Relaxed structures from a DFT study of AlMe3 adsorbed on amorphous Si3N4 with 4.3 NH2 and 4.3 NH per nm²

They can include metastable forms and reference structures, such as a clean host or a free molecule. Learned potentials proposed many of the starting structures, and made any amorphous part.

A slab (AlC3H37N46Si31), relaxed in r2SCAN+rVV10 with the first 39 atoms held:
118
Lattice="10.7284 0 0 0.5929 10.8538 0 0 0 30" pbc="T T F"
H 2.188 4.547 5
H 5.754 2.33 5.18
H 10.494 4.261 5.169
H 3.997 7.335 5.398
H 6.981 8.052 5.417
H 3.483 2.948 5.589
H 6.258 10.457 5.727
H 5.228 4.859 5.786
Si 1.007 4.577 5.898
H 1.956 8.568 6.009
H 10.335 1.802 6.179
N 3.734 6.919 6.282
Si 5.192 1.868 6.478
N 3.711 2.662 6.536
N 8.811 6.255 6.483
H 2.967 10.382 6.474
N 5.474 0.144 6.553
H 8.732 0.884 6.606
H 11.187 8.916 6.608
N 0.959 6.191 6.706
Si 7.428 7.49 6.714
N 8.138 0.096 6.828
Si 4.791 5.75 6.882
Si 2.231 7.385 6.867
N 10.335 8.554 7.019
N 1.193 3.546 7.276
Si 10.277 6.88 7.401
N 3.258 10.443 7.433
Si 10.619 2.415 7.501
N 6.178 6.616 7.522
Si 6.697 0.455 7.707
N 6.376 2.136 7.84
Si 2.889 3.427 7.774
Si 9.291 9.658 7.783
Si 8.696 4.95 7.914
N 7.897 8.588 7.904
N 9.094 3.269 7.985
N 3.942 4.813 8.137
N 2.371 7.853 8.543
Si 2.264 0.794 8.615
N 0.545 1.14 8.556
Si 3.49 9.262 8.632
Si 7.493 3.031 8.839
N 9.803 5.961 8.79
N 7.276 4.745 8.894
N 3.075 2.264 8.998
N 4.982 8.625 8.998
Si 6.639 8.921 9.042
Si 6.426 6.206 9.219
N 7.104 10.534 9.34
N 9.647 10.534 9.305
Si 3.931 5.094 9.822
N 3.433 10.562 9.807
Si 10.529 0.268 9.889
Si 1.97 7.08 10.101
N 7.025 7.6 10.116
N 5.011 6.286 10.238
N 2.312 5.35 10.301
N 7.782 2.462 10.459
Si 10.027 5.754 10.454
Si 8.429 10.348 10.503
Si 3.661 2.446 10.619
N 4.643 3.787 10.591
Si 4.712 7.946 10.623
N 0.973 9.68 10.596
N 10.519 4.118 10.845
N 0.389 7.05 10.766
N 3.036 8.002 11.135
N 4.739 1.268 11.244
N 10.483 1.358 11.255
Si 9.415 2.76 11.282
Si 1.454 4.238 11.345
N 8.977 8.871 11.338
Si 4.375 10.707 11.271
Si 10.644 8.584 11.413
H 5.097 4.008 11.472
N 8.724 6.038 11.524
Si 6.444 1.776 11.551
N 2.225 2.708 11.579
Si 7.925 7.534 11.558
N 5.249 9.279 11.601
Si 2.146 9.375 11.837
N 7.377 0.386 11.893
Si 1.262 1.405 12.227
H 8.588 5.341 12.249
N 2.933 10.844 12.31
H 5.833 9.148 12.423
H 7.862 10.673 12.723
N 6.188 2.865 12.838
H 1.263 6.007 12.833
N 8.991 3.183 12.911
H 4.875 5.66 12.918
N 0.859 8.822 12.866
N 1.46 5.013 12.982
H 6.847 3.565 13.136
N 7.106 7.758 13.056
H 6.375 7.115 13.348
H 8.39 2.503 13.364
H 5.364 2.807 13.415
H 9.847 3.18 13.464
H 0.649 4.668 13.497
H 4.163 7.118 13.62
H 0.944 8.21 13.664
N 0.733 1.872 13.8
C 4.405 6.069 13.819
H 7.715 7.951 13.84
H 10.765 1.246 14.19
H 3.516 2.444 14.197
H 1.486 1.97 14.47
Al 2.859 5.019 14.47
H 5.152 6.044 14.624
C 3.429 3.186 14.999
H 4.423 3.267 15.457
H 1.498 6.975 15.575
H 2.799 2.743 15.78
C 1.763 5.944 15.84
H 0.822 5.426 16.059
H 2.295 6.014 16.795

A slab (AlC3H37N46Si31), relaxed in r2SCAN+rVV10 with the first 39 atoms held:
118
Lattice="10.7284 0 0 0.5929 10.8538 0 0 0 30" pbc="T T F"
H 2.188 4.547 5
H 5.754 2.33 5.18
H 10.494 4.261 5.169
H 3.997 7.335 5.398
H 6.981 8.052 5.417
H 3.483 2.948 5.589
H 6.258 10.457 5.727
H 5.228 4.859 5.786
Si 1.007 4.577 5.898
H 1.956 8.568 6.009
H 10.335 1.802 6.179
N 3.734 6.919 6.282
Si 5.192 1.868 6.478
N 3.711 2.662 6.536
N 8.811 6.255 6.483
H 2.967 10.382 6.474
N 5.474 0.144 6.553
H 8.732 0.884 6.606
H 11.187 8.916 6.608
N 0.959 6.191 6.706
Si 7.428 7.49 6.714
N 8.138 0.096 6.828
Si 4.791 5.75 6.882
Si 2.231 7.385 6.867
N 10.335 8.554 7.019
N 1.193 3.546 7.276
Si 10.277 6.88 7.401
N 3.258 10.443 7.433
Si 10.619 2.415 7.501
N 6.178 6.616 7.522
Si 6.697 0.455 7.707
N 6.376 2.136 7.84
Si 2.889 3.427 7.774
Si 9.291 9.658 7.783
Si 8.696 4.95 7.914
N 7.897 8.588 7.904
N 9.094 3.269 7.985
N 3.942 4.813 8.137
N 2.371 7.853 8.543
Si 2.256 0.791 8.62
N 0.534 1.14 8.569
Si 3.487 9.26 8.629
Si 7.494 3.032 8.842
N 9.803 5.945 8.782
N 7.273 4.744 8.888
N 3.075 2.256 8.992
N 4.981 8.628 8.999
Si 6.639 8.922 9.039
Si 6.43 6.205 9.22
N 7.103 10.534 9.34
N 9.648 10.511 9.322
Si 3.932 5.091 9.823
N 3.41 10.55 9.816
Si 10.513 0.291 9.913
Si 1.97 7.057 10.083
N 7.031 7.604 10.112
N 5.017 6.283 10.249
N 2.311 5.343 10.284
Si 10.031 5.748 10.449
N 7.779 2.475 10.464
Si 8.417 10.338 10.515
Si 3.649 2.449 10.615
N 4.644 3.783 10.588
Si 4.713 7.945 10.616
N 11.099 7.079 10.671
N 0.943 9.718 10.675
N 10.522 4.131 10.88
N 3.032 7.985 11.13
N 4.724 1.266 11.239
N 10.472 1.373 11.284
Si 9.416 2.784 11.306
Si 4.362 10.706 11.278
Si 1.457 4.279 11.408
Si 10.627 8.556 11.375
N 8.965 8.871 11.389
Si 6.433 1.778 11.541
H 5.105 3.991 11.471
N 8.716 6.032 11.505
N 2.225 2.71 11.571
Si 7.915 7.52 11.565
N 5.238 9.276 11.604
Si 2.159 9.351 11.83
N 7.342 0.378 11.88
Si 1.267 1.427 12.243
H 8.636 5.375 12.274
N 2.912 10.827 12.329
H 5.788 9.131 12.445
N 6.171 2.887 12.819
H 7.965 10.754 12.768
N 8.98 3.178 12.939
N 1.483 5.151 12.907
N 0.917 8.568 12.882
H 1.17 7.59 13.069
N 7.053 7.669 13.056
H 6.939 3.423 13.197
H 2.405 5.473 13.179
H 6.445 6.904 13.324
H 8.566 2.399 13.444
H 5.446 2.683 13.489
H 9.823 3.407 13.458
H 9.221 0.262 13.682
H 1.058 4.697 13.705
N 0.823 1.935 13.828
H 7.65 7.891 13.845
H 0.13 1.364 14.297
H 1.621 2.019 14.447
H 9.64 6.805 14.359
H 8.678 10.177 14.644
C 9.715 10.538 14.606
Al 11.01 9.022 14.74
C 10.131 7.295 15.211
H 2.483 10.293 15.294
H 9.219 0.381 15.448
H 10.853 6.564 15.596
H 2.66 8.592 15.685
C 1.953 9.43 15.712
H 9.371 7.407 15.992
H 1.777 9.645 16.772
